Relaxed structures: Fm-3m Al(111) on Pnma Ni3B(010)

13 cells of Al(111) on 4 of Ni3B(010), with [4-1-3] along [102]; the film is strained by +1.4% and −1.5% in the plane and +0.2% along its normal. The learned potential PET-MAD placed the film on the substrate, for up to three pairs of terminations. DFT then relaxed up to 6 Å on each side of the interface, with the rest of the substrate held and the rest of the film rigid, and the same atoms of each slab alone.

The interface (Al78B32Ni96), relaxed in r2SCAN+rVV10:
206
Lattice="8.6554 5.1392 0 -8.6554 5.1392 0 0 0 38.4" pbc="T T F"
Ni -1.607 2.408 6.72
Ni 2.721 2.408 6.72
Ni -4.889 4.976 6.717
Ni -0.561 4.976 6.717
Ni 3.766 4.976 6.717
Ni 8.094 4.976 6.717
Ni -1.607 7.547 6.72
Ni 2.721 7.547 6.72
B -4.162 3.189 6.864
B 0.165 3.189 6.864
B 4.493 3.189 6.864
B -6.66 5.758 6.866
B -2.333 5.758 6.866
B 1.995 5.758 6.866
B 6.323 5.758 6.866
B 0.165 8.328 6.864
Ni 0.641 1.612 7.814
Ni -2.811 4.181 7.814
Ni 1.517 4.181 7.814
Ni 5.845 4.181 7.814
Ni -3.686 6.751 7.814
Ni 0.641 6.751 7.814
Ni 4.969 6.751 7.814
Ni 1.517 9.32 7.814
Ni -1.511 0.917 8.752
Ni -4.986 3.49 8.752
Ni -0.658 3.49 8.752
Ni 3.67 3.49 8.752
Ni -5.839 6.056 8.752
Ni -1.511 6.056 8.752
Ni 2.816 6.056 8.752
Ni -0.658 8.63 8.752
Ni -2.738 2.716 9.935
Ni 1.59 2.716 9.935
Ni -8.084 5.287 9.936
Ni -3.756 5.287 9.936
Ni 0.572 5.287 9.936
Ni 4.899 5.287 9.936
Ni -2.738 7.855 9.935
Ni 1.59 7.855 9.935
B -0.256 1.964 9.965
B -6.241 4.532 9.969
B -1.913 4.532 9.969
B 2.414 4.532 9.969
B 6.742 4.532 9.969
B -4.584 7.103 9.965
B -0.256 7.103 9.965
B 4.072 7.103 9.965
Ni -1.494 0.927 11.179
Ni -4.997 3.496 11.179
Ni -0.669 3.496 11.179
Ni 3.658 3.496 11.179
Ni -5.822 6.066 11.179
Ni -1.495 6.066 11.179
Ni 2.833 6.066 11.179
Ni -0.669 8.635 11.179
Ni 0.669 1.643 11.986
Ni -2.833 4.213 11.986
Ni 1.495 4.213 11.986
Ni 5.822 4.213 11.986
Ni -3.658 6.782 11.986
Ni 0.669 6.782 11.986
Ni 4.997 6.782 11.986
Ni 1.494 9.352 11.986
Ni -1.599 2.431 13.218
Ni 2.729 2.431 13.218
B -4.061 3.174 13.218
B 0.266 3.174 13.218
B 4.594 3.174 13.218
Ni -4.893 5.001 13.218
Ni -0.565 5.001 13.218
Ni 3.763 5.001 13.218
Ni 8.091 5.001 13.218
B -6.758 5.744 13.218
B -2.43 5.744 13.218
B 1.898 5.744 13.218
B 6.225 5.744 13.218
Ni -1.599 7.57 13.218
Ni 2.729 7.57 13.218
B 0.266 8.313 13.218
Ni 0.665 1.667 14.441
Ni -2.846 4.227 14.448
Ni 1.513 4.198 14.44
Ni 0.659 6.782 14.429
Ni 4.974 6.77 14.439
Ni 1.516 9.374 14.426
Ni 5.814 4.193 14.453
Ni -3.641 6.776 14.465
Ni -1.505 0.91 15.201
Ni -0.682 3.543 15.248
Ni -0.646 8.634 15.243
Ni 3.659 3.445 15.32
Ni -5.016 3.465 15.268
Ni -1.475 6.033 15.333
Ni -5.819 6.108 15.297
Ni 2.817 6.054 15.256
B -0.297 1.968 16.412
Ni -2.779 2.69 16.432
B 6.721 4.507 16.424
Ni -8.034 5.326 16.423
Ni 0.638 5.35 16.417
Ni 1.558 7.931 16.418
Ni 1.573 2.737 16.499
B -1.959 4.546 16.541
B 2.465 4.498 16.522
B -6.146 4.6 16.547
Ni -3.846 5.21 16.47
Ni 4.848 5.208 16.491
B 4.051 7.044 16.475
Ni -2.625 7.787 16.485
B -4.512 7.109 16.565
B -0.295 7.133 16.557
Ni 7.094 6.045 17.604
Ni -0.784 3.408 17.671
Ni 2.829 5.998 17.722
Ni -0.603 8.775 17.697
Ni -5.142 3.345 17.775
Ni 3.563 3.453 17.939
Ni -5.725 6.172 17.857
Ni -1.122 5.877 17.99
Ni 0.607 1.639 18.402
Ni -2.932 4.071 18.448
Ni -3.366 6.564 18.416
Ni 5.816 4.082 18.489
Ni 1.192 4.338 18.459
Ni -7.167 4.477 18.55
Ni 5.005 6.659 18.493
Ni 0.927 7.15 18.556
Al -4.852 4.733 19.732
Al 7.807 5.348 19.735
Al -1.465 7.73 19.689
Al 3.045 7.045 19.894
Al -0.199 3.127 20.064
Al -4.212 7.539 20.21
Al 1.83 1.212 20.252
Al -2.846 2.619 20.338
Al 2.514 4.091 20.255
Al 5.021 5.131 20.332
Al -2.214 5.281 20.265
Al 0.433 5.777 20.268
Al 0.992 8.598 20.484
Al 6.759 4.453 22.387
Al -5.255 6.024 22.434
Al 2.769 8.401 22.444
Al -1.25 2.057 22.456
Al 1.395 2.862 22.505
Al 4.057 3.717 22.549
Al -0.634 4.803 22.523
Al -7.944 5.238 22.545
Al 2.084 5.669 22.493
Al -2.63 6.884 22.48
Al -3.295 4.117 22.562
Al 4.733 6.499 22.594
Al -0.012 7.548 22.605
Al 0.282 1.702 24.828
Al 2.945 2.492 24.828
Al -4.378 2.888 24.828
Al -1.715 3.678 24.828
Al 0.948 4.469 24.828
Al -6.376 4.864 24.828
Al 3.611 5.26 24.828
Al -3.713 5.655 24.828
Al 6.274 6.05 24.828
Al -1.049 6.446 24.828
Al 1.614 7.236 24.828
Al -3.047 8.422 24.828
Al -0.384 9.213 24.828
Al -0.828 0.516 27.13
Al 1.836 1.306 27.13
Al -2.825 2.492 27.13
Al -0.162 3.283 27.13
Al 2.502 4.074 27.13
Al -4.822 4.469 27.13
Al 5.165 4.864 27.13
Al -2.159 5.26 27.13
Al 0.504 6.05 27.13
Al 3.167 6.841 27.13
Al -4.156 7.236 27.13
Al -1.493 8.027 27.13
Al 1.17 8.818 27.13
Al -1.253 2.087 29.427
Al 1.411 2.878 29.427
Al 4.074 3.668 29.427
Al -3.25 4.064 29.427
Al 6.737 4.459 29.427
Al -0.587 4.854 29.427
Al -7.91 5.25 29.427
Al 2.076 5.645 29.427
Al -5.247 6.04 29.427
Al 4.74 6.436 29.427
Al -2.584 6.831 29.427
Al 0.079 7.622 29.427
Al 2.742 8.412 29.427
Al 0.313 1.686 31.746
Al 2.976 2.476 31.746
Al -4.348 2.872 31.746
Al -1.685 3.662 31.746
Al 0.978 4.453 31.746
Al -6.345 4.848 31.746
Al 3.642 5.244 31.746
Al -3.682 5.639 31.746
Al 6.305 6.034 31.746
Al -1.019 6.429 31.746
Al 1.644 7.22 31.746
Al -3.016 8.406 31.746
Al -0.353 9.197 31.746

The strained slab of Fm-3m Al(111) alone (Al78), relaxed in r2SCAN+rVV10:
78
Lattice="8.6554 5.1392 0 -8.6554 5.1392 0 0 0 25.6" pbc="T T F"
Al -0.859 0.52 7.031
Al 1.804 1.311 7.031
Al -2.856 2.497 7.031
Al -0.193 3.287 7.031
Al 2.47 4.078 7.031
Al -4.854 4.473 7.031
Al 5.133 4.869 7.031
Al -2.191 5.264 7.031
Al 0.473 6.054 7.031
Al 3.136 6.845 7.031
Al -4.188 7.24 7.031
Al -1.525 8.031 7.031
Al 1.138 8.822 7.031
Al -1.292 2.095 9.367
Al 1.371 2.886 9.367
Al 4.034 3.677 9.367
Al -3.29 4.072 9.367
Al 6.697 4.468 9.367
Al -0.626 4.863 9.367
Al -7.95 5.258 9.367
Al 2.037 5.654 9.367
Al -5.287 6.049 9.367
Al 4.7 6.444 9.367
Al -2.624 6.839 9.367
Al 0.039 7.63 9.367
Al 2.703 8.421 9.367
Al 0.279 1.683 11.65
Al 2.942 2.474 11.65
Al -4.381 2.869 11.65
Al -1.718 3.66 11.65
Al 0.945 4.45 11.65
Al -6.379 4.846 11.65
Al 3.608 5.241 11.65
Al -3.716 5.636 11.65
Al 6.271 6.032 11.65
Al -1.052 6.427 11.65
Al 1.611 7.218 11.65
Al -3.05 8.403 11.65
Al -0.386 9.194 11.65
Al -0.83 0.497 13.952
Al 1.833 1.288 13.952
Al -2.828 2.474 13.952
Al -0.165 3.264 13.952
Al 2.499 4.055 13.952
Al -4.825 4.45 13.952
Al 5.162 4.846 13.952
Al -2.162 5.241 13.952
Al 0.501 6.032 13.952
Al 3.164 6.822 13.952
Al -4.159 7.218 13.952
Al -1.496 8.008 13.952
Al 1.167 8.799 13.952
Al -1.255 2.068 16.249
Al 1.408 2.859 16.249
Al 4.071 3.65 16.249
Al -3.253 4.045 16.249
Al 6.734 4.44 16.249
Al -0.59 4.836 16.249
Al -7.913 5.231 16.249
Al 2.074 5.626 16.249
Al -5.25 6.022 16.249
Al 4.737 6.417 16.249
Al -2.587 6.812 16.249
Al 0.076 7.603 16.249
Al 2.739 8.394 16.249
Al 0.31 1.667 18.568
Al 2.973 2.457 18.568
Al -4.351 2.853 18.568
Al -1.688 3.643 18.568
Al 0.975 4.434 18.568
Al -6.348 4.829 18.568
Al 3.639 5.225 18.568
Al -3.685 5.62 18.568
Al 6.302 6.015 18.568
Al -1.022 6.411 18.568
Al 1.641 7.201 18.568
Al -3.019 8.387 18.568
Al -0.356 9.178 18.568

The interface (Al78B32Ni96), relaxed in r2SCAN+rVV10:
206
Lattice="8.6554 5.1392 0 -8.6554 5.1392 0 0 0 40.32" pbc="T T F"
Ni 0.685 1.649 7.405
Ni -2.857 4.216 7.405
Ni 1.47 4.216 7.405
Ni 5.798 4.216 7.405
Ni -3.643 6.788 7.405
Ni 0.685 6.788 7.405
Ni 5.013 6.788 7.405
Ni 1.47 9.356 7.405
Ni -1.563 2.423 8.489
Ni 2.764 2.423 8.489
Ni -4.934 4.995 8.489
Ni -0.606 4.995 8.489
Ni 3.721 4.995 8.489
Ni 8.049 4.995 8.489
Ni -1.563 7.562 8.489
Ni 2.764 7.562 8.489
B -4.055 3.183 8.563
B 0.273 3.183 8.563
B 4.601 3.183 8.563
B -6.772 5.75 8.562
B -2.444 5.75 8.562
B 1.883 5.75 8.562
B 6.211 5.75 8.562
B 0.273 8.322 8.563
Ni 0.659 1.638 9.791
Ni -2.827 4.205 9.791
Ni 1.5 4.205 9.791
Ni 5.828 4.205 9.791
Ni -3.668 6.777 9.791
Ni 0.659 6.777 9.791
Ni 4.987 6.777 9.791
Ni 1.5 9.344 9.791
Ni -1.5 0.93 10.556
Ni -4.996 3.501 10.557
Ni -0.668 3.501 10.557
Ni 3.66 3.501 10.557
Ni -5.828 6.069 10.556
Ni -1.5 6.069 10.556
Ni 2.828 6.069 10.556
Ni -0.668 8.64 10.557
B -0.263 1.967 11.785
Ni -2.727 2.713 11.799
Ni 1.6 2.713 11.799
B -6.232 4.537 11.787
B -1.904 4.537 11.787
B 2.424 4.537 11.787
B 6.751 4.537 11.787
Ni -8.094 5.284 11.799
Ni -3.766 5.284 11.799
Ni 0.562 5.284 11.799
Ni 4.889 5.284 11.799
B -4.591 7.106 11.785
B -0.263 7.106 11.785
B 4.064 7.106 11.785
Ni -2.727 7.853 11.799
Ni 1.6 7.853 11.799
Ni -1.494 0.927 13.013
Ni -4.997 3.496 13.013
Ni -0.669 3.496 13.013
Ni 3.658 3.496 13.013
Ni -5.822 6.066 13.013
Ni -1.495 6.066 13.013
Ni 2.833 6.066 13.013
Ni -0.669 8.635 13.013
Ni 0.669 1.643 13.821
Ni -2.833 4.213 13.821
Ni 1.495 4.213 13.821
Ni 5.822 4.213 13.821
Ni -3.658 6.782 13.821
Ni 0.669 6.782 13.821
Ni 4.997 6.782 13.821
Ni 1.494 9.352 13.821
Ni 2.72 2.436 15.043
B 4.59 3.179 15.047
Ni -4.878 5.001 15.04
Ni -0.565 4.998 15.05
Ni 3.77 5.009 15.046
B -6.747 5.74 15.041
B 1.905 5.752 15.041
Ni -1.601 7.573 15.046
B 0.263 8.314 15.048
Ni -1.603 2.422 15.052
B -4.054 3.173 15.057
B 0.266 3.163 15.055
Ni 8.078 4.995 15.052
B -2.431 5.745 15.051
B 6.213 5.74 15.062
Ni 2.728 7.583 15.055
Ni 0.663 1.612 16.278
Ni -2.816 4.217 16.281
Ni 1.49 4.227 16.263
Ni 5.824 4.213 16.288
Ni -3.657 6.8 16.28
Ni 0.669 6.79 16.276
Ni 4.991 6.791 16.288
Ni 1.479 9.361 16.286
Ni -1.499 0.918 17.114
Ni -4.981 3.523 17.101
Ni -0.648 3.454 17.088
Ni 3.656 3.518 17.074
Ni -5.817 6.056 17.052
Ni -1.504 6.086 17.084
Ni 2.822 6.068 17.087
Ni -0.67 8.622 17.11
B -1.823 4.518 18.229
B -4.611 7.113 18.214
B -0.25 1.922 18.278
Ni -2.735 2.71 18.346
Ni 1.572 2.72 18.288
B -6.237 4.537 18.253
B 2.413 4.54 18.25
B 6.788 4.524 18.273
Ni 0.559 5.263 18.311
B -0.245 7.08 18.263
B 4.002 7.126 18.263
Ni 1.591 7.863 18.327
Ni -8.085 5.248 18.399
Ni -3.712 5.285 18.361
Ni 4.897 5.278 18.36
Ni -2.767 7.862 18.389
Ni -5.859 6.1 19.461
Ni -0.572 3.429 19.624
Ni 3.59 3.49 19.573
Ni -1.476 6.027 19.577
Ni 2.728 6.053 19.592
Ni -0.672 8.541 19.619
Ni -1.443 0.874 19.65
Ni -5.057 3.529 19.661
Al 5.016 6.677 20.297
Al -2.74 4.168 20.359
Al -3.758 6.699 20.426
Al 5.813 4.128 20.47
Al 1.542 2.601 20.736
Al 1.47 7.902 20.749
Al 0.599 5.254 20.772
Al -0.186 10.021 21.411
Al 3.346 4.867 21.53
Al -1.187 2.289 21.613
Al -6.089 5.324 21.581
Al -1.242 7.201 21.585
Al -4.667 3.202 21.959
Al -3.976 7.661 23.085
Al 0.597 6.384 23.468
Al 5.239 5.247 23.557
Al 1.306 9.131 23.647
Al 1.915 1.746 23.728
Al -0.089 3.715 23.748
Al -2.725 2.915 23.787
Al -2.055 5.692 23.837
Al -0.736 0.904 23.859
Al 2.561 4.372 23.91
Al -4.683 5.021 23.866
Al -1.418 8.491 23.866
Al 3.198 7.082 23.969
Al 0.813 0.517 26.131
Al -1.185 2.494 26.131
Al 1.479 3.284 26.131
Al -5.845 3.68 26.131
Al 4.142 4.075 26.131
Al -3.182 4.47 26.131
Al 6.805 4.866 26.131
Al -0.519 5.261 26.131
Al 2.144 6.052 26.131
Al -5.179 6.447 26.131
Al 4.808 6.842 26.131
Al -2.516 7.238 26.131
Al 0.147 8.028 26.131
Al 0.369 2.099 28.432
Al 3.032 2.889 28.432
Al -4.292 3.284 28.432
Al 5.695 3.68 28.432
Al -1.629 4.075 28.432
Al 1.035 4.866 28.432
Al -6.289 5.261 28.432
Al 3.698 5.656 28.432
Al -3.626 6.052 28.432
Al 6.361 6.447 28.432
Al -0.963 6.842 28.432
Al 1.701 7.633 28.432
Al -0.297 9.61 28.432
Al -0.722 0.903 30.729
Al 1.941 1.693 30.729
Al -2.719 2.879 30.729
Al -0.056 3.67 30.729
Al 2.607 4.46 30.729
Al -4.717 4.856 30.729
Al 5.27 5.251 30.729
Al -2.054 5.646 30.729
Al 0.61 6.437 30.729
Al 3.273 7.228 30.729
Al -4.051 7.623 30.729
Al -1.388 8.414 30.729
Al 1.275 9.204 30.729
Al 0.843 0.501 33.048
Al -1.154 2.478 33.048
Al 1.509 3.268 33.048
Al -5.815 3.663 33.048
Al 4.172 4.059 33.048
Al -3.152 4.454 33.048
Al 6.835 4.849 33.048
Al -0.488 5.245 33.048
Al 2.175 6.035 33.048
Al -5.149 6.431 33.048
Al 4.838 6.826 33.048
Al -2.486 7.221 33.048
Al 0.177 8.012 33.048

The interface (Al78B32Ni96), relaxed in r2SCAN+rVV10:
206
Lattice="8.6554 5.1392 0 -8.6554 5.1392 0 0 0 38.4" pbc="T T F"
Ni -1.444 0.912 6.668
Ni -5.048 3.484 6.668
Ni -0.72 3.484 6.668
Ni 3.607 3.484 6.668
Ni -5.771 6.051 6.668
Ni -1.444 6.051 6.668
Ni 2.884 6.051 6.668
Ni -0.72 8.623 6.668
Ni 0.711 1.646 7.246
Ni -2.874 4.216 7.249
Ni 1.454 4.216 7.249
Ni 5.782 4.216 7.249
Ni -3.617 6.785 7.246
Ni 0.711 6.785 7.246
Ni 5.039 6.785 7.246
Ni 1.454 9.355 7.249
B -4.053 3.156 8.499
B 0.274 3.156 8.499
B 4.602 3.156 8.499
B -6.768 5.727 8.5
B -2.44 5.727 8.5
B 1.888 5.727 8.5
B 6.215 5.727 8.5
B 0.274 8.296 8.499
Ni -1.621 2.427 8.554
Ni 2.706 2.427 8.554
Ni -4.869 4.996 8.554
Ni -0.541 4.996 8.554
Ni 3.786 4.996 8.554
Ni 8.114 4.996 8.554
Ni -1.621 7.566 8.554
Ni 2.706 7.566 8.554
Ni 0.661 1.637 9.752
Ni -2.826 4.207 9.752
Ni 1.501 4.207 9.752
Ni 5.829 4.207 9.752
Ni -3.667 6.777 9.752
Ni 0.661 6.777 9.752
Ni 4.989 6.777 9.752
Ni 1.501 9.346 9.752
Ni -1.501 0.929 10.553
Ni -4.991 3.499 10.554
Ni -0.664 3.499 10.554
Ni 3.664 3.499 10.554
Ni -5.829 6.068 10.553
Ni -1.501 6.068 10.553
Ni 2.826 6.068 10.553
Ni -0.663 8.638 10.554
B -0.266 1.965 11.777
Ni -2.729 2.708 11.777
Ni 1.599 2.708 11.777
B -6.225 4.535 11.777
B -1.898 4.535 11.777
B 2.43 4.535 11.777
B 6.758 4.535 11.777
Ni -8.091 5.278 11.777
Ni -3.763 5.278 11.777
Ni 0.565 5.278 11.777
Ni 4.893 5.278 11.777
B -4.594 7.104 11.777
B -0.266 7.104 11.777
B 4.061 7.104 11.777
Ni -2.729 7.847 11.777
Ni 1.599 7.847 11.777
Ni -1.494 0.927 13.008
Ni -4.997 3.496 13.008
Ni -0.669 3.496 13.008
Ni 3.658 3.496 13.008
Ni -5.822 6.066 13.008
Ni -1.495 6.066 13.008
Ni 2.833 6.066 13.008
Ni -0.669 8.635 13.008
Ni 0.671 1.624 13.834
Ni -2.826 4.204 13.803
Ni 1.491 4.2 13.808
Ni 5.842 4.199 13.812
Ni -3.645 6.792 13.821
Ni 0.655 6.776 13.811
Ni 5.013 6.801 13.809
Ni 1.482 9.379 13.826
Ni 2.74 2.407 15.034
B -4.073 3.175 15.009
B 0.273 3.154 15.023
B 4.635 3.167 15.047
Ni -4.889 5.027 15.02
Ni 3.795 5 14.974
B -2.415 5.748 15.021
B 1.883 5.726 14.998
B 6.241 5.762 14.993
Ni 2.708 7.593 14.996
B 0.263 8.329 15.03
Ni -1.564 2.425 15.113
Ni -0.571 4.974 15.093
Ni 8.093 5.016 15.125
B -6.775 5.733 15.095
Ni -1.593 7.577 15.107
Ni -2.796 4.211 16.227
Ni 0.679 1.682 16.334
Ni 1.465 4.166 16.261
Ni 5.866 4.308 16.272
Ni -3.632 6.761 16.292
Ni 0.63 6.806 16.252
Ni 5.023 6.785 16.275
Ni 1.494 9.324 16.304
Ni 2.788 6.052 16.886
Ni 3.722 3.514 16.966
Ni -4.949 3.573 17
Ni -5.831 6.061 17.13
Ni -1.487 5.993 17.235
Ni -0.66 8.634 17.248
Ni -1.446 0.998 17.331
Ni -0.687 3.43 17.402
B 3.849 7.12 18.028
B -2.228 4.385 18.076
B 2.582 4.619 18.073
B 6.548 4.55 18.139
B -0.043 6.983 18.132
B -4.676 7.256 18.241
B 0.054 1.84 18.305
B -5.955 4.514 18.33
Ni 1.849 2.804 18.402
Ni 0.719 5.189 18.376
Ni 4.613 5.292 18.406
Ni 1.848 7.763 18.392
Ni -2.767 7.882 18.389
Ni -3.055 2.685 18.479
Ni -7.861 5.129 18.49
Ni -3.867 5.432 18.452
Al -1.388 5.653 19.736
Al -0.672 8.415 19.74
Al -6.002 6.286 19.917
Al 3.287 3.988 20.125
Al 0.487 3.525 20.196
Al 3.962 6.814 20.244
Al 5.906 4.838 20.344
Al 1.244 6.317 20.348
Al -3.975 4.287 20.407
Al -3.5 7.116 20.432
Al 1.93 8.941 20.43
Al -0.133 0.69 20.465
Al -1.965 2.543 20.484
Al 2.137 2.943 22.511
Al 2.82 5.686 22.543
Al -1.798 6.848 22.505
Al -5.159 3.301 22.639
Al 4.805 3.698 22.592
Al -2.464 4.141 22.626
Al 7.476 4.456 22.597
Al 0.164 4.946 22.582
Al -7.169 5.352 22.616
Al -4.543 6.075 22.626
Al 5.491 6.457 22.637
Al 0.798 7.717 22.61
Al -0.476 2.179 22.676
Al 1.054 1.745 24.906
Al 3.717 2.535 24.906
Al -3.607 2.931 24.906
Al -0.944 3.721 24.906
Al 1.72 4.512 24.906
Al -5.604 4.907 24.906
Al 4.383 5.303 24.906
Al -2.941 5.698 24.906
Al 7.046 6.093 24.906
Al -0.278 6.489 24.906
Al 2.385 7.279 24.906
Al -2.275 8.465 24.906
Al 0.388 9.256 24.906
Al -0.056 0.559 27.208
Al -2.053 2.535 27.208
Al 0.61 3.326 27.208
Al 3.273 4.117 27.208
Al -4.051 4.512 27.208
Al 5.936 4.907 27.208
Al -1.387 5.303 27.208
Al 1.276 6.093 27.208
Al -6.048 6.489 27.208
Al 3.939 6.884 27.208
Al -3.385 7.279 27.208
Al -0.722 8.07 27.208
Al 1.942 8.861 27.208
Al -0.481 2.13 29.505
Al 2.182 2.921 29.505
Al -5.141 3.316 29.505
Al 4.846 3.712 29.505
Al -2.478 4.107 29.505
Al 7.509 4.502 29.505
Al 0.185 4.897 29.505
Al -7.139 5.293 29.505
Al 2.848 5.688 29.505
Al -4.476 6.083 29.505
Al 5.511 6.479 29.505
Al -1.812 6.874 29.505
Al 0.851 7.665 29.505
Al -1.579 0.938 31.824
Al 1.084 1.729 31.824
Al 3.748 2.519 31.824
Al -3.576 2.915 31.824
Al -0.913 3.705 31.824
Al 1.75 4.496 31.824
Al -5.574 4.891 31.824
Al 4.413 5.287 31.824
Al -2.91 5.682 31.824
Al -0.247 6.473 31.824
Al 2.416 7.263 31.824
Al -2.245 8.449 31.824
Al 0.418 9.24 31.824
